Relaxed crystal structures

CaPd2As (Pnma), relaxed in r2SCAN:
{"group": "Pnma", "cell": {"a": 7.512, "b": 7.07, "c": 5.58}, "sites": [["Ca", "4c", 0.0245, 0.25, 0.1353], ["Pd", "8d", 0.1735, 0.0513, 0.591], ["As", "4c", 0.3721, 0.25, 0.8595]]}

Ca2PdSi (Amm2), relaxed in r2SCAN:
{"group": "Amm2", "cell": {"a": 4.337, "b": 4.575, "c": 9.992}, "sites": [["Ca", "2a", 0, 0, 0.14], ["Ca", "2b", 0.5, 0, 0.8501], ["Pd", "2a", 0, 0, 0.444], ["Si", "2b", 0.5, 0, 0.5431]]}

Ca2PdSi (P21/m), relaxed in revTPSS:
{"group": "P2_1/m", "cell": {"a": 5.603, "b": 4.243, "c": 8.42, "beta": 104.35}, "sites": [["Ca", "2e", 0.2156, 0.25, 0.4274], ["Ca", "2e", 0.714, 0.25, 0.9293], ["Pd", "2e", 0.6682, 0.25, 0.277], ["Si", "2e", 0.1643, 0.25, 0.7778]]}

Y3Pd4As4 (Immm), relaxed in r2SCAN:
{"group": "Immm", "cell": {"a": 4.156, "b": 7.138, "c": 13.94}, "sites": [["Y", "2a", 0, 0, 0], ["Y", "4j", 0.5, 0, 0.3716], ["Pd", "8l", 0, 0.2999, 0.3272], ["As", "4h", 0, 0.2003, 0.5], ["As", "4i", 0, 0, 0.2157]]}

Ca3Pd4Si4 (Immm), relaxed in r2SCAN:
{"group": "Immm", "cell": {"a": 4.171, "b": 4.238, "c": 24.012}, "sites": [["Ca", "2a", 0, 0, 0], ["Ca", "4j", 0.5, 0, 0.1448], ["Pd", "4i", 0, 0, 0.248], ["Pd", "4j", 0.5, 0, 0.4014], ["Si", "4i", 0, 0, 0.4519], ["Si", "4j", 0.5, 0, 0.3022]]}

Ca3Pd4Si4 (Immm), relaxed in r2SCAN:
{"group": "Immm", "cell": {"a": 4.21, "b": 6.948, "c": 13.598}, "sites": [["Ca", "2a", 0, 0, 0], ["Ca", "4j", 0.5, 0, 0.3745], ["Pd", "8l", 0, 0.3001, 0.3251], ["Si", "4h", 0, 0.172, 0.5], ["Si", "4i", 0, 0, 0.222]]}
